Relaxed surfaces of RbLu2Li3O5 (Cmcm)

Miller indices refer to the conventional cell with roughly a = 3.4 Å, b = 11.7 Å, c = 13.6 Å. A slab's termination, or an adsorbate's site, needn't be the most stable one. Unless it was free, the lattice is the bulk crystal's, which may come from another functional.

A (130) slab (30 Li, 20 Lu, 50 O and 10 Rb atoms), relaxed in r2SCAN:
110
Lattice="7.7717 0 0 0 13.9711 0 0 0 28.1005" pbc="T T F"
Rb 3.366 10.478 7.989
Li 0.146 10.478 8.056
O 0.603 8.506 8.467
O 0.603 12.451 8.467
O 6.087 10.478 8.594
Li 0.463 0.553 8.651
Li 0.463 6.433 8.651
Rb 7.284 3.493 8.929
Lu 6.308 8.34 8.923
Lu 6.308 12.616 8.923
O 6.364 0.849 9.002
O 6.364 6.137 9.002
O 4.051 7.919 9.126
O 4.051 13.038 9.126
Lu 4.233 1.309 9.239
O 4.346 3.493 9.208
Lu 4.233 5.677 9.239
Li 2.122 7.765 9.29
Li 2.122 13.192 9.29
O 2.026 1.371 9.398
O 2.026 5.615 9.398
Li 2.492 3.493 9.737
Li 5.762 10.478 10.572
Rb 1.11 10.478 10.826
Li 6.292 0.733 10.983
Li 6.292 6.252 10.983
O 6.315 8.542 11.013
O 6.315 12.414 11.013
O 3.979 10.478 11.226
O 4.275 0.954 11.362
O 4.275 6.032 11.362
Lu 4.118 8.328 11.35
Lu 4.118 12.628 11.35
Lu 1.969 1.314 11.598
Lu 1.969 5.671 11.598
O 2.142 3.493 11.68
O 1.916 7.919 11.65
O 1.916 13.038 11.65
O 7.632 1.443 12.019
O 7.632 5.543 12.019
Rb 5.2 3.493 12.06
Li 7.686 7.762 12.076
Li 7.686 13.194 12.076
Li 0.372 3.493 12.401
Li 3.667 10.478 13.115
Li 4.124 0.729 13.505
Li 4.124 6.256 13.505
O 4.199 8.438 13.535
Rb 6.71 10.478 13.472
O 4.199 12.519 13.535
O 1.896 10.478 13.803
O 2.14 0.943 13.923
O 2.14 6.043 13.923
Lu 2.042 8.302 13.904
Lu 2.042 12.655 13.904
Lu 7.659 1.316 14.197
Lu 7.659 5.669 14.197
O 7.561 7.928 14.178
O 7.561 13.028 14.178
O 0.033 3.493 14.298
O 5.502 1.452 14.566
Rb 2.991 3.493 14.629
O 5.502 5.533 14.566
Li 5.577 7.715 14.596
Li 5.577 13.242 14.596
Li 6.034 3.493 14.985
Li 1.557 10.478 15.7
Li 2.015 0.777 16.024
Li 2.015 6.209 16.024
Rb 4.501 10.478 16.041
O 2.069 8.428 16.081
O 2.069 12.528 16.081
O 7.559 10.478 16.421
O 0.014 0.933 16.45
O 0.014 6.052 16.45
Lu 7.732 8.3 16.502
Lu 7.732 12.657 16.502
O 5.426 7.939 16.739
O 5.426 13.017 16.739
Lu 5.583 1.343 16.75
Lu 5.583 5.643 16.75
O 5.722 3.493 16.875
O 3.386 1.557 17.087
O 3.386 5.429 17.087
Li 3.409 7.719 17.118
Li 3.409 13.238 17.118
Rb 0.819 3.493 17.275
Li 3.939 3.493 17.528
Li 7.21 10.478 18.363
O 7.675 8.356 18.703
O 7.675 12.6 18.703
Li 7.579 0.78 18.811
Li 7.579 6.206 18.811
Lu 5.468 8.294 18.862
O 5.355 10.478 18.893
Lu 5.468 12.662 18.862
O 5.65 0.933 18.975
O 5.65 6.052 18.975
O 3.337 7.834 19.099
O 3.337 13.122 19.099
Lu 3.393 1.355 19.178
Lu 3.393 5.631 19.178
Rb 2.417 10.478 19.171
Li 1.466 7.538 19.449
Li 1.466 13.418 19.449
O 3.614 3.493 19.506
O 1.327 1.52 19.634
O 1.327 5.465 19.634
Li 1.784 3.493 20.044
Rb 6.335 3.493 20.112

A (131) slab (30 Li, 20 Lu, 50 O and 10 Rb atoms), relaxed in r2SCAN with the first 41 atoms held:
110
Lattice="7.7717 0 0 2.1386 14.202 0 0 0 28.685" pbc="T T F"
O 1.928 10.981 12.343
O 4.278 12.842 12.478
Li 7.675 11.087 12.845
Lu 2.009 13.177 12.813
Li 4.165 3.964 12.969
O 7.633 13.265 13.207
Li 3.659 8.197 13.311
O 7.822 1.088 13.352
O 2.14 3.687 13.4
O 4.207 6.129 13.399
Lu 7.642 3.255 13.595
Rb 3.006 1.033 13.654
Lu 2.059 5.908 13.737
Rb 6.695 8.129 13.678
O 5.495 3.034 13.932
O 7.561 5.475 13.931
Li 6.042 0.966 14.021
O 1.879 8.075 13.979
O 4.207 10.099 14.124
Li 5.536 5.199 14.363
Lu 2.059 10.187 14.518
Li 4.165 12.277 14.487
O 7.561 10.523 14.853
O 2.14 12.383 14.988
Lu 7.642 12.719 15.322
Li 5.536 10.629 15.354
Li 2.027 3.505 15.478
O 5.495 12.807 15.716
Li 1.521 7.738 15.82
O 5.683 0.63 15.862
O 7.773 3.229 15.909
O 2.068 5.671 15.909
Lu 5.503 2.797 16.104
Rb 0.867 0.575 16.163
Lu 7.692 5.449 16.246
Rb 4.557 7.671 16.187
O 3.356 2.575 16.441
O 5.423 5.017 16.441
Li 3.903 0.508 16.53
O 7.512 7.616 16.488
O 2.068 9.641 16.634
Rb 6.964 2.105 7.772
O 4.423 2.293 8.264
Li 8.275 5.054 8.253
Rb 3.378 9.139 8.308
Li 7.947 9.149 8.394
O 6.419 4.727 8.532
O 8.417 7.165 8.457
Lu 4.253 4.3 8.668
Li 2.711 2.112 8.824
O 2.047 4.158 8.868
Lu 6.354 6.892 8.873
O 6.109 9.043 8.908
O 4.081 6.515 9.003
Li 2.129 6.268 9.174
O 8.376 11.015 9.162
Lu 6.319 11.062 9.636
Li 8.217 12.992 9.77
O 4.033 11.429 9.902
Li 2.085 11.525 10.179
O 6.346 13.176 10.191
Lu 4.223 13.551 10.442
Li 6.319 4.365 10.484
O 2.123 1.541 10.566
O 9.784 13.674 10.648
Rb 5.149 1.478 10.884
O 4.287 4.168 10.855
Li 5.771 8.664 10.858
Lu 1.976 3.747 11.008
O 6.343 6.714 10.967
Rb 8.884 8.598 11.119
Lu 4.15 6.404 11.237
Li 0.353 1.439 11.367
O 7.647 3.507 11.425
O 1.923 5.929 11.459
O 3.983 8.54 11.49
O 6.32 10.471 11.654
Li 7.677 5.702 11.871
Lu 4.128 10.604 12.006
Li 6.285 12.714 12.074
Li 3.373 4.784 16.837
Lu 7.732 9.732 17.051
Li 1.997 11.94 17.092
O 5.426 10.076 17.375
O 7.784 11.962 17.427
Li 3.464 10.076 17.681
Lu 5.63 12.318 17.909
Li 7.598 2.977 18.082
O 3.579 0.212 18.401
O 5.645 2.812 18.357
O 7.665 5.162 18.439
Li 7.206 7.233 18.444
O 3.378 12.593 18.351
Lu 3.41 2.391 18.522
Lu 5.474 5.021 18.614
O 3.332 4.55 18.798
Li 1.762 0.287 18.871
O 1.326 2.155 18.892
O 5.304 7.147 18.971
Rb 6.343 0.079 19.097
Li 1.429 4.188 19.062
O 7.64 9.047 19.137
Rb 2.355 7.093 19.216
Lu 5.506 9.244 19.356
O 3.311 9.677 19.549
Li 9.102 9.893 19.91
O 5.587 11.402 20.047
Lu 3.355 11.623 20.199
Li 7.358 11.528 20.595
O 9.144 11.605 20.725
